Relaxed structures: R3m MoS2(0001) on P63/mmc GaS(0001)

4 cells of MoS2(0001) on 3 of GaS(0001), with [11-20] along [1-100]; the film is strained by −2.5% and −2.5% in the plane and +1.5% along its normal. The learned potential PET-MAD placed the film on the substrate, for up to three pairs of terminations. DFT then relaxed up to 6 Å on each side of the interface, with the rest of the substrate held and the rest of the film rigid, and the same atoms of each slab alone.

The interface (18 Ga, 16 Mo and 50 S atoms), relaxed in r2SCAN+rVV10:
84
Lattice="0 6.198 0 -5.3676 -3.099 0 0 0 60.48" pbc="T T F"
S -1.789 -1.03 7.64
S -3.578 2.069 7.64
S 0 2.069 7.64
Ga -3.579 -2.063 8.72
Ga -1.789 1.036 8.72
Ga 0 4.135 8.72
Ga -5.366 1.032 11.166
Ga -1.787 1.032 11.166
Ga -3.576 4.131 11.166
S -1.789 -1.033 12.242
S -3.578 2.066 12.242
S 0 2.066 12.242
S -3.578 -2.066 15.393
S -1.789 1.033 15.393
S 0 4.132 15.393
Ga -1.789 -1.033 16.467
Ga -3.578 2.066 16.467
Ga 0 2.066 16.467
Ga -1.789 -1.033 18.904
Ga -3.578 2.066 18.904
Ga 0 2.066 18.904
S -3.578 -2.066 19.978
S -1.789 1.033 19.978
S 0 4.132 19.978
S -1.789 -1.033 23.129
S -3.578 2.066 23.129
S 0 2.066 23.129
Ga -5.367 1.033 24.2
Ga -1.79 1.034 24.194
Ga -3.578 4.131 24.201
Ga -5.363 1.031 26.636
Ga -1.791 1.037 26.623
Ga -3.578 4.129 26.637
S -1.785 -1.023 27.693
S -3.575 2.062 27.709
S -0.006 2.06 27.701
S -4.78 -0.211 31.034
S -2.097 1.329 31.026
S -4.79 2.884 31.028
S -2.104 4.422 31.037
Mo -3.892 -1.766 32.612
Mo -1.208 -0.221 32.61
Mo -3.888 1.336 32.61
Mo -1.204 2.879 32.612
S -4.782 -0.214 34.191
S -2.1 1.33 34.189
S -4.787 2.881 34.189
S -2.102 4.427 34.191
S -2.994 -0.216 37.308
S -0.31 1.334 37.308
S -2.994 2.883 37.308
S -0.31 4.433 37.308
Mo -4.783 -0.216 38.887
Mo -2.099 1.334 38.887
Mo -4.783 2.883 38.887
Mo -2.099 4.433 38.887
S -2.994 -0.216 40.465
S -0.31 1.334 40.465
S -2.994 2.883 40.465
S -0.31 4.433 40.465
S -3.888 -1.765 43.604
S -1.204 -0.216 43.604
S -3.888 1.334 43.604
S -1.204 2.883 43.604
Mo -2.994 -0.216 45.183
Mo -0.31 1.334 45.183
Mo -2.994 2.883 45.183
Mo -0.31 4.433 45.183
S -3.888 -1.765 46.76
S -1.204 -0.216 46.76
S -3.888 1.334 46.76
S -1.204 2.883 46.76
S -4.788 -0.211 49.794
S -2.104 1.339 49.794
S -4.788 2.888 49.794
S -2.104 4.438 49.794
Mo -3.895 -1.762 51.371
Mo -1.211 -0.212 51.371
Mo -3.895 1.337 51.371
Mo -1.211 2.887 51.371
S -4.788 -0.211 52.95
S -2.104 1.339 52.95
S -4.788 2.888 52.95
S -2.104 4.438 52.95

The strained slab of R3m MoS2(0001) alone (16 Mo and 32 S atoms), relaxed in r2SCAN+rVV10:
48
Lattice="0 6.198 0 -5.3676 -3.099 0 0 0 35.84" pbc="T T F"
S -4.776 -0.209 7.003
S -2.092 1.341 7.003
S -4.776 2.891 7.003
S -2.092 4.44 7.003
Mo -3.883 -1.76 8.581
Mo -1.199 -0.21 8.581
Mo -3.883 1.339 8.58
Mo -1.199 2.889 8.581
S -4.776 -0.209 10.157
S -2.093 1.341 10.157
S -4.777 2.89 10.157
S -2.092 4.439 10.157
S -2.986 -0.207 13.196
S -0.302 1.343 13.196
S -2.986 2.892 13.196
S -0.302 4.442 13.196
Mo -4.775 -0.207 14.774
Mo -2.091 1.343 14.774
Mo -4.775 2.892 14.774
Mo -2.091 4.442 14.774
S -2.986 -0.207 16.352
S -0.302 1.343 16.352
S -2.986 2.892 16.352
S -0.302 4.442 16.352
S -3.88 -1.756 19.491
S -1.197 -0.207 19.491
S -3.88 1.343 19.491
S -1.197 2.892 19.491
Mo -2.986 -0.207 21.07
Mo -0.302 1.343 21.07
Mo -2.986 2.892 21.07
Mo -0.302 4.442 21.07
S -3.88 -1.756 22.648
S -1.197 -0.207 22.648
S -3.88 1.343 22.648
S -1.197 2.892 22.648
S -4.78 -0.202 25.682
S -2.096 1.348 25.682
S -4.78 2.897 25.682
S -2.096 4.447 25.682
Mo -3.887 -1.753 27.258
Mo -1.203 -0.204 27.258
Mo -3.887 1.346 27.258
Mo -1.203 2.895 27.258
S -4.78 -0.202 28.837
S -2.096 1.347 28.837
S -4.78 2.897 28.837
S -2.096 4.446 28.837
